Relaxed surfaces of Cu2AsSe3 (Fdd2)

Miller indices refer to the conventional cell with roughly a = 7.7 Å, b = 25.8 Å, c = 11.2 Å. A slab's termination, or an adsorbate's site, needn't be the most stable one. Unless it was free, the lattice is the bulk crystal's, which may come from another functional.

A (010) slab with O added as an adsorbate (4 As, 8 Cu, 1 O and 12 Se atoms), relaxed in RPBE with the first 16 atoms held:
25
Lattice="6.9002 0 0 -2.4504 6.4505 0 0 0 25.1666" pbc="T T F"
Se 1.033 4.192 5.911
As 3.253 0.182 6.018
Se 5.636 0.735 6.072
Cu -0.944 3.037 6.522
Cu 2.07 3.281 7.898
Se 4.389 4.049 8.022
Cu 6.814 0.05 8.078
Se 2.225 0.853 8.201
Se 0.884 4.163 9.874
Se 5.774 0.787 10.218
As 5.507 3.278 10.158
Cu 3.403 0.137 10.261
Cu -0.047 0.137 12.405
Se 2.324 0.787 12.448
As 2.057 3.278 12.509
Se 4.334 4.163 12.793
Se 5.636 0.907 14.378
Cu 3.346 0.079 14.638
Se 0.948 4.058 14.642
Cu 5.508 3.312 14.83
Cu 2.525 3.056 16.142
As 6.758 0.149 16.558
Se 2.257 0.782 16.659
Se 4.493 4.138 16.834
O 5.878 0.852 17.76

A (010) slab with O added as an adsorbate (4 As, 8 Cu, 1 O and 12 Se atoms), relaxed in RPBE with the first 16 atoms held:
25
Lattice="6.9002 0 0 -2.4504 6.4505 0 0 0 25.1666" pbc="T T F"
Se 1.033 4.192 5.911
As 3.253 0.182 6.018
Se 5.636 0.735 6.072
Cu -0.944 3.037 6.522
Cu 2.07 3.281 7.898
Se 4.389 4.049 8.022
Cu 6.814 0.05 8.078
Se 2.225 0.853 8.201
Se 0.884 4.163 9.874
Se 5.774 0.787 10.218
As 5.507 3.278 10.158
Cu 3.403 0.137 10.261
Cu -0.047 0.137 12.405
Se 2.324 0.787 12.448
As 2.057 3.278 12.509
Se 4.334 4.163 12.793
Se 5.671 0.87 14.462
Cu 3.354 0.082 14.584
Se 1.016 4.052 14.676
Cu 5.545 3.299 14.771
Cu 2.883 3.224 15.937
Se 2.673 0.995 16.696
As 6.307 0.15 16.803
Se 4.765 4.348 16.824
O 0.847 1.152 17.203

A (010) slab with O2H added as an adsorbate (4 As, 8 Cu, 1 H, 2 O and 12 Se atoms), relaxed in RPBE with the first 16 atoms held:
27
Lattice="6.9002 0 0 -2.4504 6.4505 0 0 0 25.1666" pbc="T T F"
Se 1.033 4.192 5.911
As 3.253 0.182 6.018
Se 5.636 0.735 6.072
Cu -0.944 3.037 6.522
Cu 2.07 3.281 7.898
Se 4.389 4.049 8.022
Cu 6.814 0.05 8.078
Se 2.225 0.853 8.201
Se 0.884 4.163 9.874
Se 5.774 0.787 10.218
As 5.507 3.278 10.158
Cu 3.403 0.137 10.261
Cu -0.047 0.137 12.405
Se 2.324 0.787 12.448
As 2.057 3.278 12.509
Se 4.334 4.163 12.793
Se 5.626 0.916 14.449
Cu 3.356 0.045 14.565
Se 0.937 4.04 14.631
Cu 5.474 3.309 14.815
Cu 2.529 3.057 16.104
As 0.064 0.041 16.385
Se 2.325 0.768 16.666
Se 4.484 4.107 16.889
O 6.397 0.864 17.975
O 5.057 0.411 18.373
H 2.83 6.095 18.942

A (010) slab with O2H added as an adsorbate (4 As, 8 Cu, 1 H, 2 O and 12 Se atoms), relaxed in RPBE with the first 16 atoms held:
27
Lattice="6.9002 0 0 -2.4504 6.4505 0 0 0 25.1666" pbc="T T F"
Se 1.033 4.192 5.911
As 3.253 0.182 6.018
Se 5.636 0.735 6.072
Cu -0.944 3.037 6.522
Cu 2.07 3.281 7.898
Se 4.389 4.049 8.022
Cu 6.814 0.05 8.078
Se 2.225 0.853 8.201
Se 0.884 4.163 9.874
Se 5.774 0.787 10.218
As 5.507 3.278 10.158
Cu 3.403 0.137 10.261
Cu -0.047 0.137 12.405
Se 2.324 0.787 12.448
As 2.057 3.278 12.509
Se 4.334 4.163 12.793
Se 5.645 0.897 14.463
Cu 3.351 0.085 14.593
Se 0.929 4.057 14.62
Cu 5.494 3.292 14.792
Cu 2.455 3.01 16.105
As 0.044 0.038 16.452
Se 2.342 0.743 16.712
Se 4.429 4.086 16.83
O 6.042 0.578 18.014
H 5.954 2.464 18.32
O -0.279 1.791 18.584

A (010) slab (4 As, 8 Cu and 12 Se atoms), relaxed in RPBE with the first 16 atoms held:
24
Lattice="6.9002 0 0 -2.4504 6.4505 0 0 0 25.1666" pbc="T T F"
Se 1.033 4.192 5.911
As 3.253 0.182 6.018
Se 5.636 0.735 6.072
Cu -0.944 3.037 6.522
Cu 2.07 3.281 7.898
Se 4.389 4.049 8.022
Cu 6.814 0.05 8.078
Se 2.225 0.853 8.201
Se 0.884 4.163 9.874
Se 5.774 0.787 10.218
As 5.507 3.278 10.158
Cu 3.403 0.137 10.261
Cu -0.047 0.137 12.405
Se 2.324 0.787 12.448
As 2.057 3.278 12.509
Se 4.334 4.163 12.793
Se 5.675 0.855 14.464
Cu 3.367 0.051 14.586
Se 0.937 4.054 14.642
Cu 5.518 3.281 14.77
Cu 2.509 3.05 16.137
As 6.712 0.184 16.646
Se 2.189 0.744 16.593
Se 4.488 4.195 16.759

A (010) slab (4 As, 8 Cu and 12 Se atoms), relaxed in r2SCAN:
24
Lattice="6.5422 0 0 -2.1082 6.1932 0 0 0 25.4358" pbc="T T F"
Se 1.143 4.034 7.153
As 3.048 0.245 7.397
Se 5.422 0.666 7.42
Cu -0.722 2.897 7.889
Cu 2.005 3.154 9.158
Se 4.274 3.882 9.325
Cu 6.446 0.07 9.473
Se 2.168 0.805 9.599
Se 0.984 3.943 11.198
As 5.259 3.201 11.488
Se 5.526 0.752 11.608
Cu 3.222 0.103 11.674
Cu 6.494 0.103 13.762
Se 2.255 0.752 13.827
As 1.988 3.201 13.948
Se 4.255 3.943 14.238
Se 5.439 0.805 15.836
Cu 3.175 0.07 15.963
Se 1.003 3.882 16.111
Cu 5.276 3.154 16.277
Cu 2.549 2.897 17.547
As 6.319 0.245 18.039
Se 2.151 0.666 18.015
Se 4.414 4.034 18.283
